Relaxed structures: Pnma PtSi(100) on Pmn21 Te2SO7(110)

5 cells of PtSi(100) on 2 of Te2SO7(110), with [021] along [001]; the film is strained by −1.4% and −2.2% in the plane and +2.1% along its normal. The learned potential PET-MAD placed the film on the substrate, for up to three pairs of terminations. DFT then relaxed up to 6 Å on each side of the interface, with the rest of the substrate held and the rest of the film rigid, and the same atoms of each slab alone.

The strained slab of Pnma PtSi(100) alone (50 Pt and 50 Si atoms), relaxed in r2SCAN+rVV10:
100
Lattice="-9.1958 0 0 -4.5979 -11.2205 0 0 0 26.88" pbc="T T F"
Si -11.466 -9.969 6.788
Si -8.705 -7.726 6.786
Si -5.948 -5.482 6.786
Si -3.189 -3.236 6.788
Si -0.429 -0.995 6.785
Pt -4.49 -10.075 7.638
Pt -10.925 -7.828 7.638
Pt -8.167 -5.586 7.638
Pt -5.409 -3.342 7.638
Pt -2.648 -1.096 7.638
Pt -7.329 -9.395 7.832
Pt -4.57 -7.152 7.831
Pt -11.008 -4.906 7.832
Pt -8.249 -2.664 7.831
Pt -5.49 -0.419 7.831
Si -9.512 -9.529 8.637
Si -6.753 -7.285 8.638
Si -3.995 -5.042 8.637
Si -1.235 -2.796 8.638
Si -7.673 -0.553 8.637
Si -6.165 -10.703 9.505
Si -12.602 -8.459 9.503
Si -9.843 -6.214 9.504
Si -7.085 -3.971 9.504
Si -4.326 -1.726 9.504
Pt -13.116 -10.609 10.571
Pt -10.357 -8.364 10.571
Pt -7.598 -6.12 10.571
Pt -4.84 -3.876 10.571
Pt -2.081 -1.632 10.571
Pt -10.335 -11.201 10.675
Pt -7.576 -8.957 10.676
Pt -4.818 -6.712 10.675
Pt -2.059 -4.468 10.675
Pt -8.496 -2.224 10.675
Si -8.123 -11.109 11.527
Si -5.364 -8.865 11.527
Si -11.802 -6.621 11.527
Si -9.043 -4.377 11.527
Si -6.284 -2.133 11.527
Si -11.395 -9.962 12.443
Si -8.637 -7.718 12.443
Si -5.878 -5.474 12.443
Si -3.119 -3.23 12.443
Si -9.556 -0.986 12.443
Pt -4.417 -10.047 13.398
Pt -10.854 -7.803 13.398
Pt -8.096 -5.559 13.398
Pt -5.337 -3.315 13.398
Pt -2.578 -1.071 13.398
Pt -7.196 -9.454 13.482
Pt -4.437 -7.21 13.482
Pt -10.874 -4.966 13.482
Pt -8.116 -2.722 13.482
Pt -5.357 -0.478 13.482
Si -9.417 -9.542 14.433
Si -6.659 -7.298 14.433
Si -3.9 -5.054 14.433
Si -10.337 -2.81 14.433
Si -7.578 -0.566 14.433
Si -6.224 -10.638 15.343
Si -3.465 -8.394 15.343
Si -9.902 -6.15 15.343
Si -7.144 -3.906 15.343
Si -4.385 -1.662 15.343
Pt -13.202 -10.544 16.224
Pt -10.444 -8.3 16.224
Pt -7.685 -6.055 16.224
Pt -4.926 -3.811 16.224
Pt -2.167 -1.567 16.224
Pt -10.418 -11.142 16.317
Pt -7.659 -8.898 16.317
Pt -4.9 -6.654 16.317
Pt -2.142 -4.41 16.317
Pt -8.579 -2.166 16.317
Si -8.194 -11.051 17.359
Si -5.435 -8.806 17.359
Si -11.872 -6.562 17.359
Si -9.113 -4.318 17.359
Si -6.354 -2.074 17.359
Si -11.382 -9.965 18.23
Si -8.623 -7.721 18.23
Si -5.864 -5.476 18.23
Si -3.105 -3.232 18.23
Si -9.542 -0.988 18.23
Pt -4.362 -10.111 19.088
Pt -10.799 -7.867 19.088
Pt -8.04 -5.623 19.088
Pt -5.281 -3.379 19.088
Pt -2.522 -1.135 19.088
Pt -7.21 -9.443 19.208
Pt -4.451 -7.198 19.208
Pt -10.888 -4.954 19.208
Pt -8.13 -2.71 19.208
Pt -5.371 -0.466 19.208
Si -9.41 -9.555 20.052
Si -6.652 -7.311 20.052
Si -3.893 -5.067 20.052
Si -10.33 -2.823 20.052
Si -7.571 -0.579 20.052
